Relaxed structures from a DFT study of interstitial N at the 90° Shockley partial in Si (Fd-3m)

They can include metastable forms and reference structures, such as a clean host or a free molecule. Learned potentials proposed many of the starting structures, and made any amorphous part.

The defect in the dipole's cell (NSi576, charge -1), relaxed in r2SCAN:
577
Lattice="18.8602 -18.9094 0.0129 21.0645 18.9094 -0.0214 0 0 15.3992" pbc="T T T"
Si 19.631 -16.152 0.028
Si 21.819 -15.353 0.025
Si 15.064 -12.994 0.024
Si 21.729 -12.998 0.017
Si 17.287 -12.201 0.023
Si 23.913 -12.175 0.012
Si 10.549 -9.861 0.022
Si 17.264 -9.834 0.016
Si 23.885 -9.838 0.006
Si 19.49 -9.049 0.012
Si 19.528 -6.687 0.012
Si 8.257 -5.882 0.015
Si 15.074 -5.892 0.007
Si 21.757 -5.895 0.006
Si 34.77 -3.61 0
Si 8.182 -3.509 0.003
Si 15.175 -3.527 0.005
Si 21.876 -3.534 0.008
Si 30.532 -2.999 0.013
Si 3.671 -2.757 0.027
Si 17.451 -2.754 0.004
Si 24.114 -2.737 -0.002
Si 17.753 -0.405 0.013
Si 36.604 -0.411 0.021
Si 1.07 0.395 0.045
Si 19.995 0.397 -0.002
Si 34.347 0.362 -0.002
Si 20.271 2.748 0.007
Si 33.985 2.722 0.031
Si 7.338 2.789 0.004
Si 13.747 2.892 0.015
Si 22.523 3.54 0.01
Si 36.204 3.548 0.017
Si 15.957 3.603 0.005
Si 29.373 5.806 0.031
Si 16.017 5.938 0.006
Si 22.623 5.9 0.006
Si 31.611 6.648 0.008
Si 18.227 6.711 0.002
Si 24.869 6.673 0.011
Si 24.894 9.041 0.007
Si 18.245 9.058 0.005
Si 13.845 9.827 0.017
Si 27.128 9.828 0.02
Si 20.453 9.851 0
Si 13.811 12.161 0.042
Si 20.414 12.207 0
Si 27.101 12.204 0.007
Si 15.999 12.958 -0.007
Si 22.624 12.995 0
Si 22.526 15.355 0.001
Si 18.072 16.14 0.003
Si 3.338 -0.398 0.09
Si 7.627 0.427 0.077
Si 29.354 3.398 0.063
Si 30.394 -0.696 0.211
Si 13.352 0.611 0.263
Si 11.137 0.615 1.256
N 31.416 -0.33 1.655
Si 11.722 -3.422 1.808
Si 33.147 -0.538 1.829
Si 28.019 -0.439 1.763
Si 10.58 2.866 1.76
Si 18.421 -12.985 1.945
Si 25.023 -12.962 1.923
Si 13.906 -12.232 1.95
Si 20.629 -12.194 1.94
Si 13.9 -9.845 1.937
Si 20.603 -9.835 1.934
Si 27.186 -9.823 1.902
Si 16.139 -9.051 1.943
Si 29.406 -9.101 1.921
Si 9.431 -9.038 1.949
Si 22.812 -9.033 1.932
Si 29.397 -6.782 1.922
Si 16.174 -6.677 1.943
Si 22.853 -6.678 1.928
Si 9.435 -6.634 1.935
Si 18.422 -5.901 1.937
Si 25.073 -5.888 1.915
Si 11.688 -5.821 1.873
Si 18.531 -3.538 1.939
Si 25.202 -3.525 1.912
Si 27.447 -2.771 1.904
Si 33.692 -2.836 1.931
Si 14.061 -2.7 1.909
Si 20.783 -2.746 1.927
Si 21.062 -0.395 1.921
Si 23.335 0.386 1.873
Si 37.679 0.405 1.927
Si 23.635 2.735 1.923
Si 4.071 2.76 1.939
Si 16.973 2.755 1.935
Si 19.2 3.546 1.932
Si 25.932 3.477 1.919
Si 6.224 3.606 1.908
Si 12.714 3.727 1.919
Si 32.735 5.84 1.937
Si 19.3 5.901 1.928
Si 25.995 5.857 1.925
Si 12.736 6.034 1.926
Si 14.95 6.738 1.93
Si 21.525 6.697 1.928
Si 8.342 6.764 1.861
Si 28.269 9.025 1.942
Si 14.95 9.066 1.936
Si 21.554 9.057 1.927
Si 23.78 9.845 1.928
Si 17.148 9.853 1.926
Si 17.104 12.198 1.924
Si 23.751 12.21 1.927
Si 19.297 12.993 1.924
Si 25.975 13.01 1.931
Si 19.193 15.344 1.92
Si 21.381 16.144 1.922
Si 21.057 18.503 1.933
Si 16.311 -16.141 1.954
Si 18.515 -15.343 1.952
Si 31.574 -5.964 1.99
Si 31.521 -3.629 2.031
Si 4.828 -3.533 1.954
Si 7.053 -2.705 1.961
Si 14.535 -0.372 2.009
Si 4.471 0.413 2.008
Si 16.755 0.4 1.96
Si 32.75 3.444 1.957
Si 28.256 6.623 1.963
Si 6.786 -0.339 2.111
Si 30.426 2.718 2.089
Si 30.145 0.421 2.59
Si 11.236 -0.341 3.465
Si 26.647 0.322 3.646
Si 34.259 0.362 3.741
Si 9.469 3.68 3.695
Si 26.092 -9.065 3.833
Si 26.101 -6.736 3.841
Si 12.795 -6.625 3.83
Si 28.315 -6.032 3.844
Si 21.757 -5.896 3.85
Si 28.34 -3.722 3.847
Si 21.877 -3.54 3.841
Si 24.109 -2.745 3.828
Si 10.659 -2.647 3.756
Si 24.388 -0.395 3.796
Si 36.561 -0.408 3.812
Si 13.688 2.781 3.826
Si 22.531 3.538 3.843
Si 22.633 5.902 3.847
Si 9.451 6.005 3.762
Si 18.209 6.689 3.85
Si 24.88 6.68 3.844
Si 11.644 6.768 3.848
Si 18.235 9.041 3.846
Si 24.911 9.057 3.848
Si 20.406 12.197 3.848
Si 22.614 12.986 3.849
Si 22.509 15.343 3.845
Si 18.083 16.149 3.84
Si 19.64 -16.144 3.876
Si 21.828 -15.341 3.874
Si 15.068 -12.999 3.87
Si 21.733 -12.99 3.865
Si 17.291 -12.206 3.869
Si 23.926 -12.193 3.857
Si 10.548 -9.859 3.874
Si 17.267 -9.841 3.863
Si 23.893 -9.848 3.853
Si 19.493 -9.054 3.859
Si 12.778 -9.022 3.854
Si 19.531 -6.693 3.855
Si 15.058 -5.865 3.866
Si 8.32 -5.801 3.869
Si 34.783 -3.595 3.864
Si 15.134 -3.49 3.87
Si 8.308 -3.386 3.858
Si 3.646 -2.765 3.869
Si 17.429 -2.741 3.864
Si 3.322 -0.405 3.876
Si 17.729 -0.392 3.921
Si 1.086 0.405 3.854
Si 13.435 0.424 3.901
Si 19.999 0.397 3.871
Si 20.279 2.748 3.854
Si 27.011 2.668 3.869
Si 33.987 2.728 3.857
Si 7.294 2.891 3.858
Si 36.211 3.544 3.854
Si 15.906 3.552 3.854
Si 29.355 5.842 3.934
Si 15.995 5.904 3.853
Si 31.609 6.651 3.87
Si 11.639 9.087 3.852
Si 13.851 9.828 3.861
Si 20.443 9.84 3.851
Si 27.15 9.861 3.858
Si 13.824 12.156 3.877
Si 27.144 12.253 3.85
Si 16.005 12.969 3.855
Si 30.462 -2.838 4.012
Si 29.321 3.453 4.015
Si 7.702 0.601 4.127
Si 29.919 -0.613 4.703
Si 9.906 0.605 5.127
Si 27.668 -0.598 5.524
Si 10.446 2.849 5.628
Si 11.711 -3.43 5.742
Si 23.338 0.398 5.734
Si 37.693 0.399 5.73
Si 8.357 6.748 5.711
Si 16.299 -16.15 5.802
Si 18.506 -15.354 5.802
Si 18.414 -12.994 5.796
Si 25.023 -12.944 5.795
Si 13.941 -12.198 5.795
Si 20.622 -12.205 5.792
Si 13.917 -9.823 5.778
Si 20.59 -9.849 5.787
Si 27.196 -9.828 5.753
Si 22.798 -9.057 5.777
Si 29.402 -9.065 5.785
Si 9.427 -9.038 5.799
Si 16.153 -9.042 5.785
Si 16.186 -6.675 5.779
Si 22.822 -6.71 5.777
Si 29.401 -6.743 5.79
Si 9.432 -6.639 5.793
Si 31.604 -5.996 5.824
Si 18.432 -5.901 5.779
Si 25.032 -5.939 5.767
Si 11.681 -5.827 5.768
Si 4.812 -3.55 5.784
Si 25.096 -3.603 5.767
Si 18.546 -3.542 5.774
Si 27.303 -2.888 5.752
Si 33.706 -2.786 5.79
Si 7.023 -2.708 5.774
Si 14.021 -2.694 5.818
Si 20.798 -2.746 5.767
Si 21.089 -0.397 5.775
Si 33.43 -0.419 5.766
Si 4.312 0.408 5.826
Si 16.595 0.406 5.845
Si 16.96 2.747 5.781
Si 23.613 2.75 5.774
Si 4.077 2.773 5.786
Si 19.194 3.538 5.774
Si 25.889 3.513 5.764
Si 32.859 3.522 5.812
Si 6.234 3.63 5.801
Si 12.661 3.579 5.753
Si 12.705 5.924 5.758
Si 19.298 5.898 5.774
Si 25.977 5.885 5.777
Si 32.784 5.894 5.791
Si 14.917 6.696 5.775
Si 21.526 6.687 5.772
Si 28.224 6.681 5.821
Si 14.934 9.037 5.781
Si 21.554 9.048 5.773
Si 28.254 9.062 5.796
Si 17.142 9.82 5.771
Si 23.78 9.833 5.774
Si 17.112 12.164 5.764
Si 23.746 12.199 5.771
Si 19.298 12.989 5.771
Si 25.967 12.995 5.773
Si 19.201 15.347 5.765
Si 21.392 16.147 5.77
Si 21.096 18.512 5.758
Si 31.581 -3.671 5.871
Si 6.522 -0.373 5.886
Si 14.272 -0.334 5.947
Si 30.638 2.69 5.919
Si 31.265 0.389 6.268
Si 9.809 -0.373 7.314
Si 26.742 0.338 7.523
Si 10.406 -2.68 7.6
Si 24.437 -0.404 7.631
Si 9.463 3.672 7.587
Si 9.441 5.995 7.638
Si 19.641 -16.147 7.726
Si 21.828 -15.347 7.723
Si 15.071 -12.993 7.724
Si 21.739 -12.989 7.716
Si 17.293 -12.199 7.723
Si 23.923 -12.16 7.712
Si 10.548 -9.857 7.725
Si 17.264 -9.834 7.716
Si 23.901 -9.818 7.705
Si 12.785 -9.047 7.704
Si 19.489 -9.05 7.712
Si 26.108 -9.037 7.679
Si 12.816 -6.662 7.679
Si 19.522 -6.689 7.71
Si 26.131 -6.697 7.691
Si 8.255 -5.879 7.716
Si 15.073 -5.892 7.706
Si 21.75 -5.899 7.703
Si 28.344 -5.93 7.708
Si 28.392 -3.582 7.71
Si 34.809 -3.633 7.687
Si 8.181 -3.506 7.704
Si 15.175 -3.526 7.703
Si 21.857 -3.54 7.702
Si 3.673 -2.757 7.724
Si 17.451 -2.753 7.7
Si 24.089 -2.75 7.689
Si 17.754 -0.404 7.709
Si 36.727 -0.408 7.692
Si 1.084 0.399 7.74
Si 19.998 0.397 7.685
Si 34.518 0.369 7.66
Si 20.268 2.748 7.702
Si 27.021 2.695 7.666
Si 34.017 2.708 7.736
Si 7.337 2.79 7.703
Si 13.748 2.889 7.714
Si 22.519 3.539 7.7
Si 15.958 3.6 7.702
Si 36.225 3.551 7.72
Si 29.357 5.84 7.729
Si 16.02 5.934 7.698
Si 22.62 5.899 7.702
Si 11.647 6.735 7.676
Si 18.229 6.71 7.699
Si 24.865 6.673 7.705
Si 31.607 6.652 7.712
Si 24.891 9.043 7.705
Si 11.645 9.056 7.68
Si 18.247 9.057 7.699
Si 13.852 9.817 7.709
Si 20.455 9.849 7.698
Si 27.123 9.837 7.721
Si 13.829 12.149 7.734
Si 20.417 12.205 7.696
Si 27.097 12.211 7.708
Si 16.02 12.941 7.687
Si 22.626 12.995 7.698
Si 22.528 15.353 7.696
Si 18.104 16.135 7.696
Si 30.608 -2.849 7.834
Si 3.346 -0.397 7.787
Si 7.622 0.427 7.777
Si 29.327 3.446 7.761
Si 13.353 0.608 7.963
Si 31.168 -0.617 8.402
Si 11.138 0.613 8.955
Si 33.349 -0.609 9.426
Si 11.722 -3.421 9.508
Si 10.58 2.864 9.459
Si 18.423 -12.987 9.644
Si 25.022 -12.962 9.623
Si 13.895 -12.253 9.647
Si 20.629 -12.197 9.639
Si 13.892 -9.86 9.636
Si 20.598 -9.84 9.633
Si 27.186 -9.824 9.6
Si 16.132 -9.06 9.642
Si 29.405 -9.104 9.615
Si 22.806 -9.041 9.631
Si 29.4 -6.785 9.616
Si 16.169 -6.684 9.642
Si 22.835 -6.691 9.626
Si 9.434 -6.631 9.636
Si 18.416 -5.905 9.636
Si 25.05 -5.909 9.615
Si 11.688 -5.819 9.573
Si 25.141 -3.557 9.615
Si 18.523 -3.541 9.638
Si 33.753 -2.905 9.634
Si 27.357 -2.787 9.634
Si 14.064 -2.699 9.609
Si 20.774 -2.749 9.625
Si 21.054 -0.397 9.614
Si 27.585 -0.427 9.551
Si 23.323 0.39 9.568
Si 37.72 0.406 9.635
Si 23.624 2.74 9.619
Si 4.07 2.76 9.64
Si 16.974 2.756 9.634
Si 32.729 3.384 9.646
Si 19.202 3.545 9.632
Si 25.917 3.488 9.618
Si 6.223 3.605 9.608
Si 12.715 3.724 9.618
Si 32.718 5.802 9.632
Si 19.3 5.901 9.628
Si 25.988 5.867 9.624
Si 12.739 6.029 9.622
Si 14.956 6.726 9.623
Si 21.525 6.695 9.629
Si 8.34 6.763 9.559
Si 14.96 9.049 9.625
Si 28.263 9.036 9.643
Si 21.553 9.057 9.628
Si 17.154 9.845 9.625
Si 23.779 9.844 9.629
Si 17.117 12.188 9.625
Si 23.749 12.211 9.629
Si 19.308 12.987 9.624
Si 25.972 13.011 9.634
Si 19.208 15.338 9.621
Si 21.393 16.143 9.622
Si 21.085 18.503 9.637
Si 16.327 -16.144 9.655
Si 18.525 -15.344 9.652
Si 9.429 -9.034 9.65
Si 31.597 -6.034 9.695
Si 31.585 -3.714 9.749
Si 4.824 -3.532 9.656
Si 7.05 -2.705 9.662
Si 14.54 -0.372 9.71
Si 4.464 0.412 9.714
Si 16.761 0.401 9.66
Si 30.374 2.652 9.736
Si 28.247 6.639 9.666
Si 6.781 -0.34 9.814
Si 29.771 0.344 9.961
Si 11.237 -0.341 11.165
Si 34.279 0.338 11.424
Si 9.467 3.677 11.393
Si 26.086 -9.075 11.532
Si 26.089 -6.747 11.54
Si 12.794 -6.628 11.529
Si 28.304 -6.051 11.534
Si 28.328 -3.743 11.536
Si 21.852 -3.547 11.545
Si 24.077 -2.758 11.537
Si 10.659 -2.647 11.456
Si 24.312 -0.403 11.527
Si 36.575 -0.414 11.503
Si 26.536 0.352 11.481
Si 33.987 2.703 11.543
Si 13.69 2.781 11.526
Si 36.207 3.531 11.545
Si 9.449 6 11.459
Si 24.88 6.681 11.549
Si 11.644 6.759 11.543
Si 11.641 9.075 11.543
Si 18.104 16.145 11.544
Si 19.639 -16.147 11.581
Si 21.825 -15.345 11.577
Si 15.063 -13.011 11.566
Si 21.73 -12.994 11.565
Si 17.286 -12.213 11.566
Si 23.922 -12.198 11.557
Si 10.546 -9.867 11.569
Si 23.887 -9.855 11.552
Si 17.262 -9.848 11.562
Si 19.487 -9.059 11.558
Si 12.776 -9.028 11.552
Si 19.523 -6.699 11.555
Si 15.058 -5.867 11.566
Si 21.746 -5.903 11.55
Si 8.319 -5.8 11.569
Si 34.815 -3.617 11.585
Si 15.134 -3.49 11.571
Si 8.307 -3.386 11.559
Si 3.645 -2.765 11.574
Si 17.43 -2.741 11.567
Si 3.314 -0.406 11.589
Si 17.737 -0.391 11.624
Si 1.074 0.4 11.577
Si 13.436 0.424 11.601
Si 20.013 0.396 11.579
Si 20.281 2.749 11.556
Si 26.988 2.69 11.577
Si 7.293 2.889 11.558
Si 22.534 3.538 11.55
Si 15.907 3.552 11.555
Si 29.353 5.827 11.617
Si 15.996 5.903 11.555
Si 22.633 5.902 11.55
Si 31.605 6.639 11.562
Si 18.21 6.689 11.552
Si 18.234 9.04 11.551
Si 24.909 9.058 11.55
Si 13.864 9.786 11.555
Si 20.443 9.839 11.554
Si 27.149 9.86 11.563
Si 13.851 12.099 11.573
Si 20.405 12.196 11.554
Si 27.143 12.254 11.554
Si 16.018 12.949 11.559
Si 22.613 12.986 11.553
Si 22.508 15.343 11.552
Si 30.471 -2.9 11.663
Si 29.317 3.432 11.681
Si 7.7 0.599 11.828
Si 29.896 -0.647 12.094
Si 9.906 0.605 12.826
Si 27.738 -0.622 13.231
Si 10.445 2.849 13.328
Si 11.712 -3.432 13.442
Si 27.302 -2.908 13.444
Si 33.38 -0.436 13.427
Si 8.354 6.738 13.409
Si 16.284 -16.156 13.504
Si 18.494 -15.36 13.502
Si 18.406 -13 13.496
Si 25.019 -12.95 13.495
Si 13.936 -12.205 13.49
Si 20.616 -12.211 13.491
Si 20.585 -9.854 13.486
Si 13.915 -9.829 13.475
Si 27.19 -9.841 13.451
Si 22.792 -9.062 13.477
Si 29.399 -9.089 13.475
Si 9.428 -9.044 13.496
Si 16.151 -9.045 13.485
Si 29.394 -6.773 13.473
Si 16.186 -6.678 13.48
Si 22.816 -6.714 13.475
Si 9.433 -6.643 13.49
Si 31.608 -6.055 13.494
Si 18.432 -5.902 13.481
Si 25.025 -5.944 13.465
Si 11.681 -5.828 13.467
Si 31.59 -3.75 13.509
Si 4.812 -3.551 13.487
Si 25.092 -3.604 13.464
Si 18.545 -3.543 13.48
Si 33.686 -2.797 13.477
Si 7.022 -2.708 13.476
Si 14.022 -2.694 13.519
Si 20.798 -2.747 13.48
Si 21.095 -0.398 13.497
Si 4.312 0.406 13.532
Si 16.598 0.407 13.546
Si 23.346 0.398 13.492
Si 37.634 0.387 13.464
Si 16.961 2.749 13.483
Si 23.617 2.75 13.485
Si 4.074 2.77 13.489
Si 19.197 3.539 13.478
Si 25.892 3.518 13.49
Si 32.846 3.508 13.489
Si 6.232 3.625 13.502
Si 12.66 3.58 13.452
Si 12.704 5.925 13.458
Si 19.298 5.898 13.477
Si 25.98 5.886 13.484
Si 32.78 5.882 13.481
Si 14.917 6.692 13.481
Si 21.527 6.687 13.476
Si 28.236 6.658 13.522
Si 14.935 9.032 13.493
Si 21.554 9.048 13.476
Si 28.259 9.046 13.495
Si 17.14 9.821 13.478
Si 23.78 9.833 13.477
Si 17.108 12.164 13.48
Si 23.746 12.199 13.474
Si 19.293 12.992 13.478
Si 25.967 12.994 13.477
Si 19.197 15.35 13.48
Si 21.387 16.148 13.479
Si 21.058 18.508 13.478
Si 6.521 -0.374 13.589
Si 14.273 -0.333 13.647
Si 30.629 2.668 13.569
Si 31.191 0.352 13.687
Si 9.812 -0.374 15.013
Si 10.407 -2.681 15.299
Si 26.864 0.312 15.262
Si 9.464 3.673 15.287
Si 9.441 5.995 15.338
Si 26.088 -9.07 15.377
Si 12.786 -9.047 15.402
Si 12.816 -6.663 15.378
Si 26.097 -6.742 15.387
Si 28.305 -6.023 15.396
Si 28.346 -3.713 15.374
Si 24.508 -0.396 15.374
Si 27.043 2.676 15.377
Si 11.646 6.736 15.378
Si 11.641 9.058 15.382
